Relaxed structures from a DFT study of Cr on Hf's site in HfZrO4 (P-1)

They can include metastable forms and reference structures, such as a clean host or a free molecule. Learned potentials proposed many of the starting structures, and made any amorphous part.

A periodic cell (CrHf11O48Zr12, charge -3, atomic moments summing to 1.1 μB), relaxed in r2SCAN:
72
Lattice="-6.0065 5.1987 -5.2178 -6.0416 -5.2094 -5.2139 -3.3502 0.0228 10.493" pbc="T T T"
O -8.478 -0.896 -7.002
Zr -10.233 0.273 -6.774
Hf -7.297 -2.415 -6.267
Hf -7.303 2.817 -6.25
O -8.933 1.687 -5.915
O -6.464 -4.049 -5.256
O -10.934 -1.272 -5.275
O -11.346 1.307 -5.056
O -6.213 1.305 -5.053
O -8.115 -1.764 -4.368
O -8.046 3.467 -4.362
Hf -9.826 -2.818 -4.115
Hf -9.758 2.383 -4.086
Zr -6.884 -0.263 -3.694
Zr -12.022 -0.222 -3.665
Cr -4.439 -2.787 -3.47
O -8.608 0.867 -3.362
O -10.435 -1.366 -2.681
O -5.288 3.829 -2.701
O -5.352 -1.251 -2.626
O -5.983 -3.856 -2.516
O -5.804 1.375 -2.454
O -10.919 1.339 -2.441
O -12.749 -0.898 -1.755
O -7.638 -0.897 -1.746
O -2.463 -0.854 -1.742
O -7.607 4.33 -1.747
Zr -9.335 0.218 -1.467
Zr -4.217 0.23 -1.478
Zr -14.5 0.27 -1.438
Hf -6.402 -2.403 -1.059
Hf -6.426 2.848 -1.057
O -8.17 -3.47 -0.784
O -8.153 1.747 -0.764
O -3.082 1.802 -0.822
O -10.007 -1.297 -0.074
O -4.838 -1.272 -0.051
O -10.458 1.258 0.181
O -5.37 1.266 0.151
O -12.301 -1.792 0.871
O -7.182 -1.755 0.858
O -7.188 3.449 0.86
Hf -8.921 -2.836 1.105
Hf -8.908 2.388 1.141
Zr -0.815 -0.153 1.504
Zr -11.142 -0.245 1.605
Zr -6 -0.236 1.57
O -7.77 -4.367 1.783
O -12.855 0.766 1.811
O -2.665 0.845 1.79
O -7.742 0.86 1.83
O -9.504 -1.366 2.534
O -4.425 -1.367 2.549
O -9.533 3.844 2.557
O -10.063 -3.818 2.708
O -10.032 1.362 2.806
O -4.94 1.361 2.758
O -6.715 -0.851 3.509
Zr -3.325 0.212 3.724
Zr -8.474 0.218 3.79
Hf -5.552 2.817 4.175
O -7.275 -3.498 4.334
Hf -5.64 -2.425 4.251
O -7.263 1.742 4.471
O -9.232 -1.166 5.126
O -3.975 -1.28 5.165
O -9.039 3.922 5.181
O -4.456 1.261 5.345
O -6.26 -1.797 6.161
Hf -8.013 2.405 6.394
Zr -5.119 -0.244 6.784
O -6.857 0.86 7.071

A periodic cell (CrHf23O96Zr24, charge +2), relaxed in r2SCAN:
144
Lattice="4.2063 -10.4216 -5.2528 -4.2767 -10.3946 5.2606 -6.9153 -0.0147 -10.4522" pbc="T T T"
Zr -3.588 -10.627 -14.121
O -2.67 -9.328 -12.682
O -4.402 -11.397 -12.291
O -4.177 -6.149 -12.335
Zr -0.999 -10.234 -11.893
Hf -3.181 -12.832 -11.554
Hf -3.193 -7.73 -11.51
O -4.869 -13.922 -11.242
O -4.907 -8.727 -11.213
O -6.762 -16.835 -10.656
O -6.732 -11.715 -10.559
O -1.619 -11.701 -10.554
O -6.679 -6.496 -10.587
O -6.704 -1.239 -10.559
O -6.993 -19.411 -10.181
O -2.031 -9.144 -10.245
O -4.087 -17.387 -9.743
O -3.907 -6.981 -9.651
O -3.925 -12.175 -9.643
Cr -5.442 -18.427 -9.527
Hf -5.644 -13.251 -9.373
Hf -5.639 -8.052 -9.361
Hf -0.468 -8.032 -9.375
Hf -5.601 -2.818 -9.371
Zr -7.869 -15.869 -9
Zr -7.827 -5.416 -8.956
Zr -2.717 -5.446 -8.977
Zr -2.688 -15.788 -8.919
Zr -7.869 -10.656 -8.937
Zr -2.731 -10.661 -8.898
O -4.477 -14.809 -8.676
O 0.71 -9.508 -8.656
O -4.417 -4.31 -8.664
O -4.459 -9.558 -8.635
O -6.207 -17.468 -8.323
O -6.233 -6.566 -7.962
O -1.142 -6.562 -8.013
O -6.288 -11.814 -7.937
O -1.135 -11.798 -7.949
O -6.213 -1.388 -7.938
O -6.732 -14.353 -7.711
O -1.661 -14.296 -7.744
O -6.762 -9.065 -7.725
O -1.608 -9.069 -7.691
O -6.733 -3.864 -7.722
O -3.493 -16.561 -7.106
O 1.682 -11.327 -7.081
O -8.569 -11.271 -6.997
O -3.451 -11.307 -6.998
O -8.541 -6.079 -7.038
O -3.436 -6.084 -7.04
Zr -5.127 -15.361 -6.704
Zr -5.17 -10.199 -6.736
Zr -0.016 -10.185 -6.745
Zr -5.143 -4.968 -6.749
Hf -7.343 -7.576 -6.394
Hf -2.297 -18.022 -6.319
Hf -7.396 -12.814 -6.307
Hf -2.236 -12.797 -6.301
Hf -2.267 -7.598 -6.323
O -4.017 -19.118 -6.033
O -9.091 -13.894 -6.017
O -3.963 -13.903 -6.017
O -4.012 -8.663 -6.027
O 1.223 -8.735 -6.006
O -9.13 -8.574 -6.034
O -3.962 -3.448 -6.042
O -5.882 -16.905 -5.442
O -0.721 -16.896 -5.368
O -0.694 -6.493 -5.371
O -5.826 -11.689 -5.315
O -0.697 -11.683 -5.344
O -5.903 -6.477 -5.313
O -6.299 -14.316 -5.088
O -1.166 -14.33 -5.134
O -6.359 -9.116 -5.096
O -1.158 -9.125 -5.109
O -6.26 -3.913 -5.099
O -1.162 -3.919 -5.128
O -3.065 -17.315 -4.473
O 2.112 -12.128 -4.457
O 2.113 -6.93 -4.488
O -3.017 -1.688 -4.472
O -3.021 -12.153 -4.421
O -8.191 -12.064 -4.441
O -3.026 -6.934 -4.428
Hf 0.409 -13.209 -4.158
Hf 0.414 -8.039 -4.154
Hf -4.728 -13.234 -4.107
Hf -4.728 -8.018 -4.127
Hf -4.69 -2.809 -4.131
Zr -1.835 -15.834 -3.728
Zr -6.901 -10.658 -3.709
Zr -1.835 -10.627 -3.709
Zr -1.798 -5.429 -3.721
O 1.576 -14.726 -3.469
O -8.893 -9.269 -3.489
O -3.571 -14.737 -3.423
O -3.579 -9.532 -3.426
O 1.607 -9.505 -3.404
O -3.53 -4.314 -3.426
O -0.269 -16.973 -2.774
O -0.261 -11.765 -2.736
O -5.388 -11.749 -2.727
O -5.359 -6.56 -2.722
O -0.202 -6.567 -2.747
O -0.744 -14.256 -2.513
O -5.881 -14.239 -2.479
O -5.894 -9.058 -2.489
O -0.731 -9.061 -2.503
O -0.666 -3.862 -2.505
O -0.749 -19.478 -2.435
O -7.73 -11.251 -1.871
O -2.586 -16.519 -1.826
O -2.561 -11.281 -1.788
O -2.516 -6.08 -1.804
Zr 0.842 -15.374 -1.553
Zr 0.923 -5.004 -1.554
Zr -4.306 -15.386 -1.512
Zr -4.266 -10.17 -1.489
Zr 0.825 -10.219 -1.527
Zr -4.232 -4.985 -1.5
Hf -1.38 -17.965 -1.092
Hf -6.531 -12.766 -1.079
Hf -1.391 -12.806 -1.091
Hf -1.348 -7.593 -1.093
Hf -1.337 -2.38 -1.083
O -3.105 -13.883 -0.796
O -3.079 -8.657 -0.799
O -3.05 -3.461 -0.804
O -4.951 -11.678 -0.1
O -0.3 -14.304 0.11
O -0.301 -9.137 0.12
O -0.22 -3.909 0.098
O -5.396 -9.109 0.153
O -2.148 -12.143 0.814
O -2.099 -6.929 0.799
Hf -3.857 -13.224 1.1
Hf -3.815 -8.002 1.102
Zr -6.06 -10.616 1.556
O -2.653 -14.753 1.785
O -2.658 -9.511 1.83
O -4.469 -11.751 2.528
Zr -3.382 -10.183 3.742

A periodic cell (CrHf23O96Zr24, atomic moments summing to 1.8 μB), relaxed in r2SCAN:
144
Lattice="4.2063 -10.4216 -5.2528 -4.2767 -10.3946 5.2606 -6.9153 -0.0147 -10.4522" pbc="T T T"
Zr -3.569 -10.605 -14.156
O -2.641 -9.226 -12.797
O -4.366 -11.351 -12.276
O -4.295 -6.117 -12.266
Zr -0.978 -10.169 -11.977
Hf -3.166 -12.811 -11.559
Hf -3.126 -7.642 -11.572
O -4.865 -13.91 -11.253
O -4.88 -8.687 -11.257
O -6.674 -16.927 -10.57
O -6.721 -11.713 -10.566
O -1.6 -11.688 -10.584
O -6.702 -6.495 -10.573
O -6.692 -1.267 -10.568
O -7.096 -19.474 -10.273
O -2.03 -9.134 -10.299
O -4.028 -17.345 -9.707
O -3.912 -12.167 -9.65
O -3.891 -6.958 -9.654
Cr -5.46 -18.435 -9.577
Hf -5.634 -13.245 -9.368
Hf -5.605 -8.035 -9.382
Hf -0.47 -8.032 -9.371
Hf -5.602 -2.823 -9.37
Zr -2.7 -5.445 -8.953
Zr -7.801 -15.917 -8.916
Zr -2.731 -15.823 -8.931
Zr -7.848 -10.648 -8.93
Zr -2.714 -10.649 -8.935
Zr -7.825 -5.432 -8.94
O -4.46 -14.759 -8.662
O -4.442 -9.549 -8.655
O 0.701 -9.539 -8.665
O -4.421 -4.322 -8.659
O -6.269 -17.084 -7.952
O -1.131 -11.786 -7.964
O -6.228 -6.565 -7.959
O -1.117 -6.57 -7.965
O -6.219 -1.374 -7.953
O -6.264 -11.784 -7.948
O -6.755 -14.29 -7.714
O -1.647 -14.279 -7.739
O -6.742 -9.06 -7.723
O -1.608 -9.066 -7.711
O -6.733 -3.858 -7.718
O 1.695 -11.311 -7.058
O -3.45 -16.512 -7.046
O -8.566 -11.292 -7.01
O -3.438 -11.298 -7.015
O -8.54 -6.096 -7.026
O -3.423 -6.083 -7.023
Zr -5.194 -15.436 -6.746
Zr -5.161 -10.195 -6.741
Zr -0.022 -10.195 -6.748
Zr -5.146 -4.975 -6.745
Hf -2.286 -18.012 -6.311
Hf -7.397 -12.811 -6.308
Hf -2.273 -12.816 -6.308
Hf -7.341 -7.586 -6.344
Hf -2.249 -7.598 -6.316
O -4.002 -19.087 -6.02
O -9.113 -13.874 -6.007
O -3.992 -13.9 -6.027
O -9.043 -8.687 -6
O -3.979 -8.668 -6.027
O 1.196 -8.701 -6.031
O -3.958 -3.451 -6.044
O -0.68 -6.49 -5.352
O -5.841 -16.898 -5.32
O -0.71 -16.898 -5.347
O -5.843 -11.682 -5.328
O -0.702 -11.694 -5.347
O -5.851 -6.478 -5.318
O -6.317 -14.336 -5.098
O -1.17 -14.338 -5.118
O -6.303 -9.114 -5.095
O -1.152 -9.13 -5.113
O -6.264 -3.92 -5.098
O -1.147 -3.925 -5.128
O 2.139 -6.948 -4.453
O -2.997 -1.715 -4.451
O -3.034 -17.345 -4.423
O -3.029 -12.153 -4.421
O -8.177 -12.107 -4.419
O 2.122 -12.14 -4.444
O -3.007 -6.94 -4.421
Hf -4.744 -13.235 -4.132
Hf 0.415 -13.218 -4.149
Hf -4.72 -8.018 -4.124
Hf 0.42 -8.027 -4.149
Hf -4.7 -2.807 -4.137
Zr -1.831 -15.838 -3.701
Zr -6.976 -10.616 -3.712
Zr -1.824 -10.638 -3.709
Zr -1.799 -5.423 -3.713
O -8.806 -9.376 -3.473
O -3.567 -14.738 -3.417
O 1.572 -14.741 -3.447
O -3.559 -9.532 -3.424
O 1.584 -9.533 -3.438
O -3.535 -4.318 -3.428
O -0.248 -16.978 -2.731
O -0.25 -11.77 -2.736
O -5.398 -11.746 -2.734
O -5.353 -6.556 -2.718
O -0.22 -6.566 -2.74
O -0.75 -19.472 -2.465
O -0.733 -14.262 -2.497
O -5.874 -14.242 -2.478
O -0.729 -9.059 -2.5
O -5.876 -9.046 -2.483
O -0.699 -3.853 -2.505
O -2.552 -16.494 -1.783
O -2.553 -11.291 -1.792
O -7.715 -11.246 -1.829
O -2.526 -6.079 -1.795
Zr -4.287 -15.385 -1.499
Zr 0.851 -15.398 -1.52
Zr -4.275 -10.183 -1.504
Zr 0.86 -10.194 -1.526
Zr -4.25 -4.979 -1.502
Zr 0.901 -4.988 -1.544
Hf -1.362 -17.996 -1.057
Hf -6.524 -12.762 -1.084
Hf -1.372 -12.806 -1.082
Hf -1.352 -7.594 -1.088
Hf -1.337 -2.384 -1.079
O -3.092 -13.873 -0.792
O -3.078 -8.669 -0.794
O -3.055 -3.461 -0.799
O -4.945 -11.68 -0.104
O -0.278 -14.356 0.119
O -5.395 -9.12 0.147
O -0.278 -9.135 0.117
O -0.241 -3.915 0.11
O -2.13 -12.141 0.813
O -2.108 -6.937 0.808
Hf -3.834 -13.238 1.111
Hf -3.821 -8.014 1.11
Zr -6.056 -10.623 1.552
O -2.653 -14.741 1.812
O -2.647 -9.511 1.833
O -4.47 -11.757 2.523
Zr -3.377 -10.177 3.751

A periodic cell (CrHf23O96Zr24, charge -2, atomic moments summing to 3.4 μB), relaxed in r2SCAN:
144
Lattice="4.2063 -10.4216 -5.2528 -4.2767 -10.3946 5.2606 -6.9153 -0.0147 -10.4522" pbc="T T T"
Zr -3.553 -10.594 -14.215
O -2.519 -9.071 -12.951
O -4.313 -11.285 -12.257
O -4.343 -6.12 -12.267
Zr -0.899 -10.21 -12.02
Hf -3.156 -12.799 -11.561
Hf -3.132 -7.599 -11.56
O -4.876 -13.866 -11.265
O -4.857 -8.676 -11.261
O -6.715 -11.677 -10.563
O -1.574 -11.705 -10.589
O -6.701 -6.493 -10.566
O -6.644 -1.315 -10.562
O -2.031 -9.142 -10.351
O -3.897 -12.153 -9.652
O -3.886 -6.957 -9.651
Hf -5.625 -13.224 -9.359
Hf -5.615 -8.026 -9.357
Hf -0.469 -8.034 -9.388
Hf -5.589 -2.827 -9.366
Zr -2.739 -15.868 -8.956
Zr -2.7 -10.638 -8.951
Cr -5.441 -18.387 -8.9
Zr -7.845 -15.862 -8.943
Zr -7.852 -10.631 -8.915
Zr -7.826 -5.437 -8.917
Zr -2.69 -5.443 -8.94
O -4.46 -14.742 -8.659
O 0.691 -9.557 -8.69
O -4.426 -9.534 -8.661
O -4.425 -4.355 -8.658
O -6.242 -11.758 -7.952
O -1.121 -11.772 -7.973
O -1.104 -6.577 -7.966
O -6.319 -16.878 -7.879
O -6.248 -6.567 -7.949
O -6.216 -1.367 -7.948
O -1.622 -14.257 -7.73
O -6.765 -14.235 -7.71
O -6.734 -9.058 -7.72
O -1.607 -9.061 -7.734
O -6.727 -3.85 -7.715
O -3.444 -16.481 -7.01
O -8.565 -11.304 -7.01
O -3.42 -11.282 -7.022
O 1.706 -11.287 -7.043
O -3.409 -6.09 -7.019
O -8.539 -6.05 -6.986
Zr -0.016 -10.184 -6.756
Zr -5.191 -15.393 -6.739
Zr -5.166 -10.185 -6.743
Zr -5.156 -5.001 -6.737
Hf -2.279 -18.002 -6.324
Hf -7.401 -12.794 -6.302
Hf -2.258 -12.8 -6.317
Hf -7.456 -7.619 -6.26
Hf -2.241 -7.6 -6.316
O -9.091 -8.697 -6.148
O 1.13 -8.646 -6.067
O -3.988 -19.081 -6.03
O -9.112 -13.888 -6.004
O -3.977 -13.863 -6.031
O -3.958 -8.672 -6.032
O -3.942 -3.484 -6.028
O -0.712 -16.894 -5.352
O -5.833 -16.898 -5.307
O -5.816 -11.698 -5.338
O -0.688 -11.687 -5.349
O -5.783 -6.485 -5.328
O -0.684 -6.485 -5.347
O -6.295 -14.347 -5.096
O -1.162 -14.335 -5.111
O -6.277 -9.145 -5.105
O -1.17 -9.138 -5.115
O -6.271 -3.928 -5.102
O -1.125 -3.932 -5.114
O -3.024 -17.357 -4.419
O -8.116 -12.2 -4.382
O -3.007 -12.151 -4.412
O 2.133 -12.136 -4.44
O -8.075 -6.975 -4.364
O -2.995 -6.951 -4.411
O 2.107 -6.951 -4.431
O -2.969 -1.757 -4.411
Hf 0.416 -8.027 -4.153
Hf -4.731 -13.225 -4.132
Hf 0.419 -13.216 -4.149
Hf -4.729 -8.018 -4.138
Hf -4.701 -2.817 -4.136
Zr -1.829 -15.844 -3.695
Zr -6.958 -10.637 -3.688
Zr -1.815 -10.631 -3.705
Zr -1.8 -5.428 -3.708
O 1.567 -14.738 -3.455
O 1.574 -9.542 -3.452
O -3.565 -14.738 -3.428
O -8.668 -9.656 -3.417
O -3.552 -9.538 -3.431
O -3.532 -4.332 -3.425
O -0.24 -16.965 -2.749
O -5.347 -11.776 -2.706
O -0.23 -11.765 -2.729
O -5.342 -6.557 -2.711
O -0.23 -6.566 -2.733
O -0.763 -19.443 -2.547
O -5.866 -14.263 -2.474
O -0.74 -14.251 -2.494
O -0.727 -9.053 -2.495
O -5.85 -9.046 -2.486
O -0.71 -3.849 -2.495
O -2.559 -16.492 -1.796
O -2.534 -11.272 -1.783
O -2.522 -6.068 -1.78
O -7.644 -11.294 -1.741
Zr -4.266 -15.398 -1.501
Zr 0.834 -15.384 -1.503
Zr -4.272 -10.182 -1.508
Zr 0.88 -10.178 -1.527
Zr -4.254 -4.968 -1.501
Zr 0.882 -4.982 -1.528
Hf -6.493 -12.804 -1.053
Hf -1.363 -12.791 -1.074
Hf -1.351 -7.591 -1.08
Hf -1.32 -2.372 -1.077
Hf -1.341 -18.014 -1.046
O -3.09 -13.863 -0.797
O -3.082 -8.649 -0.814
O -3.051 -3.448 -0.799
O 0.072 -16.776 -0.162
O -4.929 -11.68 -0.088
O -0.465 -19.621 0.004
O -0.282 -14.277 0.135
O -5.4 -9.124 0.116
O -0.266 -9.116 0.119
O -0.248 -3.927 0.121
O -2.119 -12.145 0.817
O -2.102 -6.946 0.825
Hf -3.832 -13.217 1.118
Hf -3.83 -8.018 1.102
Zr -6.048 -10.618 1.548
O -2.675 -14.729 1.815
O -2.684 -9.559 1.761
O -4.486 -11.761 2.524
Zr -3.385 -10.127 3.761

A periodic cell (CrHf23O96Zr24, charge -1, atomic moments summing to 2.7 μB), relaxed in r2SCAN:
144
Lattice="4.2063 -10.4216 -5.2528 -4.2767 -10.3946 5.2606 -6.9153 -0.0147 -10.4522" pbc="T T T"
Zr -3.566 -10.608 -14.167
O -2.652 -9.216 -12.817
O -4.369 -11.351 -12.265
O -4.312 -6.12 -12.262
Zr -0.954 -10.156 -12.024
Hf -3.161 -12.813 -11.557
Hf -3.129 -7.645 -11.571
O -4.873 -13.903 -11.255
O -4.889 -8.687 -11.254
O -6.687 -16.914 -10.568
O -6.725 -11.713 -10.558
O -1.6 -11.695 -10.586
O -6.706 -6.502 -10.569
O -6.677 -1.294 -10.566
O -2.03 -9.131 -10.309
O -3.905 -17.355 -9.679
Cr -5.54 -18.361 -9.588
O -3.909 -12.166 -9.648
O -3.892 -6.965 -9.647
Hf -5.629 -13.248 -9.361
Hf -5.61 -8.038 -9.368
Hf -0.466 -8.037 -9.37
Hf -5.6 -2.832 -9.365
Zr -7.815 -15.903 -8.91
Zr -2.737 -15.858 -8.946
Zr -7.851 -10.644 -8.917
Zr -2.707 -10.646 -8.941
Zr -2.698 -5.452 -8.949
Zr -7.826 -5.44 -8.933
O -4.466 -14.761 -8.656
O -4.443 -9.553 -8.657
O 0.701 -9.552 -8.666
O -4.425 -4.344 -8.662
O -1.127 -11.78 -7.965
O -6.234 -6.568 -7.953
O -1.109 -6.573 -7.962
O -6.228 -1.39 -7.952
O -6.285 -17.059 -7.948
O -6.265 -11.784 -7.948
O -6.762 -14.282 -7.709
O -1.632 -14.264 -7.73
O -6.744 -9.066 -7.712
O -1.607 -9.066 -7.714
O -6.734 -3.867 -7.716
O -3.44 -16.493 -7.019
O -8.563 -11.288 -6.994
O -3.434 -11.296 -7.017
O 1.699 -11.304 -7.045
O -8.54 -6.086 -7.02
O -3.412 -6.089 -7.019
Zr -5.192 -15.434 -6.744
Zr -5.163 -10.2 -6.735
Zr -0.026 -10.199 -6.75
Zr -5.142 -4.984 -6.741
Hf -2.286 -18.01 -6.312
Hf -7.397 -12.809 -6.297
Hf -2.275 -12.816 -6.312
Hf -7.359 -7.586 -6.304
Hf -2.245 -7.603 -6.312
O -3.998 -19.077 -6.006
O -9.117 -13.88 -6.009
O -3.998 -13.888 -6.029
O -9.077 -8.662 -6.019
O -3.964 -8.68 -6.028
O 1.174 -8.686 -6.044
O -3.953 -3.462 -6.039
O -5.84 -16.901 -5.314
O -0.71 -16.899 -5.345
O -5.845 -11.687 -5.332
O -0.701 -11.698 -5.345
O -5.791 -6.484 -5.334
O -0.676 -6.49 -5.348
O -6.316 -14.346 -5.095
O -1.172 -14.341 -5.114
O -6.284 -9.122 -5.102
O -1.154 -9.14 -5.109
O -6.27 -3.929 -5.102
O -1.141 -3.934 -5.12
O -3.026 -17.351 -4.408
O -8.161 -12.153 -4.401
O -3.028 -12.154 -4.415
O 2.121 -12.152 -4.439
O -2.996 -6.952 -4.413
O 2.133 -6.954 -4.446
O -2.987 -1.738 -4.432
Hf -4.756 -13.222 -4.128
Hf 0.412 -13.225 -4.149
Hf -4.719 -8.024 -4.126
Hf 0.417 -8.033 -4.147
Hf -4.709 -2.812 -4.138
Zr -1.835 -15.838 -3.697
Zr -7.032 -10.584 -3.692
Zr -1.824 -10.641 -3.703
Zr -1.804 -5.429 -3.709
O -3.569 -14.734 -3.418
O 1.568 -14.747 -3.448
O -8.752 -9.462 -3.432
O -3.551 -9.537 -3.421
O 1.568 -9.544 -3.441
O -3.535 -4.327 -3.429
O -0.249 -16.978 -2.728
O -5.39 -11.752 -2.719
O -0.248 -11.776 -2.733
O -5.346 -6.561 -2.715
O -0.223 -6.571 -2.735
O -0.756 -19.471 -2.485
O -5.876 -14.25 -2.475
O -0.734 -14.261 -2.49
O -0.733 -9.06 -2.493
O -5.859 -9.044 -2.477
O -0.703 -3.856 -2.501
O -2.55 -16.488 -1.776
O -7.698 -11.267 -1.79
O -2.549 -11.292 -1.785
O -2.526 -6.079 -1.787
Zr -4.286 -15.387 -1.5
Zr 0.851 -15.398 -1.518
Zr -4.282 -10.191 -1.507
Zr 0.86 -10.198 -1.521
Zr -4.258 -4.979 -1.505
Zr 0.891 -4.99 -1.535
Hf -1.363 -18.012 -1.054
Hf -6.515 -12.774 -1.076
Hf -1.373 -12.805 -1.076
Hf -1.36 -7.599 -1.083
Hf -1.335 -2.387 -1.075
O -3.094 -13.872 -0.787
O -3.082 -8.671 -0.794
O -3.057 -3.462 -0.798
O -4.937 -11.685 -0.095
O -0.27 -19.512 0.139
O -0.279 -14.348 0.122
O -5.398 -9.13 0.143
O -0.281 -9.134 0.126
O -0.247 -3.926 0.114
O -2.127 -12.149 0.825
O -2.11 -6.945 0.816
Hf -3.839 -13.234 1.118
Hf -3.829 -8.019 1.11
Zr -6.056 -10.631 1.554
O -2.664 -14.741 1.819
O -2.659 -9.523 1.828
O -4.474 -11.761 2.531
Zr -3.382 -10.166 3.766

A periodic cell (CrHf23O96Zr24, charge +1, atomic moments summing to 0.9 μB), relaxed in r2SCAN:
144
Lattice="4.2063 -10.4216 -5.2528 -4.2767 -10.3946 5.2606 -6.9153 -0.0147 -10.4522" pbc="T T T"
Zr -3.577 -10.617 -14.149
O -2.64 -9.301 -12.742
O -4.384 -11.382 -12.29
O -4.229 -6.124 -12.299
Zr -0.995 -10.224 -11.912
Hf -3.178 -12.826 -11.562
Hf -3.135 -7.684 -11.585
O -4.863 -13.921 -11.246
O -4.876 -8.704 -11.248
O -6.713 -16.889 -10.625
O -6.722 -11.711 -10.565
O -1.608 -11.703 -10.566
O -6.682 -6.494 -10.586
O -6.693 -1.261 -10.566
O -2.026 -9.143 -10.274
O -7.081 -19.461 -10.234
O -4.038 -17.321 -9.724
O -3.919 -12.16 -9.657
O -3.886 -6.965 -9.673
Cr -5.426 -18.424 -9.542
Hf -5.637 -13.243 -9.371
Hf -5.605 -8.034 -9.383
Hf -0.467 -8.031 -9.378
Hf -5.595 -2.817 -9.377
Zr -7.806 -15.916 -8.966
Zr -7.82 -5.422 -8.957
Zr -2.703 -5.449 -8.976
Zr -2.71 -15.806 -8.929
Zr -2.724 -10.653 -8.915
Zr -7.854 -10.64 -8.932
O -4.446 -14.75 -8.66
O 0.703 -9.531 -8.669
O -4.407 -4.308 -8.666
O -4.449 -9.547 -8.644
O -6.233 -17.239 -8.139
O -1.134 -11.792 -7.96
O -6.22 -6.556 -7.968
O -1.124 -6.566 -7.995
O -6.278 -11.791 -7.942
O -6.205 -1.382 -7.947
O -6.74 -14.319 -7.72
O -1.642 -14.284 -7.74
O -6.751 -9.051 -7.72
O -1.608 -9.067 -7.705
O -6.725 -3.858 -7.727
O -3.455 -16.529 -7.07
O 1.693 -11.317 -7.07
O -8.56 -11.251 -6.986
O -3.446 -11.305 -7.009
O -8.535 -6.084 -7.042
O -3.425 -6.087 -7.041
Zr -5.135 -4.969 -6.754
Zr -5.159 -15.408 -6.745
Zr -5.166 -10.192 -6.743
Zr -0.02 -10.193 -6.75
Hf -7.329 -7.559 -6.367
Hf -2.29 -18.019 -6.315
Hf -7.392 -12.807 -6.314
Hf -2.254 -12.811 -6.308
Hf -2.256 -7.6 -6.323
O -4.01 -19.109 -6.038
O -9.094 -13.874 -6.015
O -3.975 -13.915 -6.023
O -3.997 -8.666 -6.026
O 1.202 -8.714 -6.025
O -9.125 -8.566 -5.99
O -3.953 -3.45 -6.045
O -5.854 -16.906 -5.393
O -0.711 -16.9 -5.359
O -0.687 -6.493 -5.367
O -5.822 -11.689 -5.322
O -0.698 -11.692 -5.349
O -5.859 -6.476 -5.324
O -6.306 -14.328 -5.101
O -1.165 -14.339 -5.127
O -6.342 -9.117 -5.093
O -1.158 -9.132 -5.113
O -6.256 -3.917 -5.103
O -1.15 -3.923 -5.13
O 2.12 -12.137 -4.455
O 2.12 -6.937 -4.475
O -3.004 -1.703 -4.463
O -3.042 -17.339 -4.447
O -3.021 -12.16 -4.422
O -8.182 -12.06 -4.434
O -3.012 -6.939 -4.428
Hf 0.414 -13.217 -4.156
Hf 0.416 -8.034 -4.155
Hf -4.727 -13.249 -4.128
Hf -4.721 -8.016 -4.125
Hf -4.69 -2.815 -4.131
Zr -1.826 -15.842 -3.714
Zr -6.891 -10.657 -3.706
Zr -1.825 -10.636 -3.709
Zr -1.793 -5.428 -3.717
O 1.579 -14.734 -3.461
O -8.863 -9.248 -3.483
O -3.563 -14.746 -3.421
O -3.568 -9.536 -3.426
O 1.596 -9.52 -3.426
O -3.526 -4.319 -3.43
O -0.25 -16.976 -2.754
O -5.378 -11.756 -2.732
O -0.251 -11.77 -2.739
O -5.352 -6.561 -2.723
O -0.206 -6.566 -2.747
O -0.752 -19.473 -2.457
O -0.735 -14.259 -2.506
O -5.87 -14.243 -2.482
O -5.881 -9.058 -2.486
O -0.727 -9.062 -2.501
O -0.678 -3.857 -2.508
O -7.716 -11.247 -1.861
O -2.563 -16.506 -1.804
O -2.552 -11.287 -1.789
O -2.517 -6.083 -1.802
Zr 0.925 -4.994 -1.559
Zr -4.289 -15.387 -1.504
Zr 0.849 -15.387 -1.541
Zr -4.26 -10.174 -1.491
Zr 0.853 -10.204 -1.529
Zr -4.238 -4.985 -1.504
Hf -1.368 -17.989 -1.07
Hf -6.52 -12.77 -1.079
Hf -1.373 -12.804 -1.086
Hf -1.342 -7.591 -1.093
Hf -1.335 -2.386 -1.084
O -3.092 -13.875 -0.795
O -3.068 -8.667 -0.793
O -3.05 -3.463 -0.806
O -4.944 -11.68 -0.103
O -0.279 -14.334 0.11
O -5.39 -9.116 0.149
O -0.274 -9.13 0.118
O -0.221 -3.912 0.099
O -2.134 -12.136 0.82
O -2.098 -6.931 0.799
Hf -3.834 -13.238 1.107
Hf -3.814 -8.007 1.105
Zr -6.055 -10.62 1.551
O -2.641 -14.746 1.8
O -2.643 -9.497 1.849
O -4.462 -11.751 2.527
Zr -3.398 -10.179 3.751
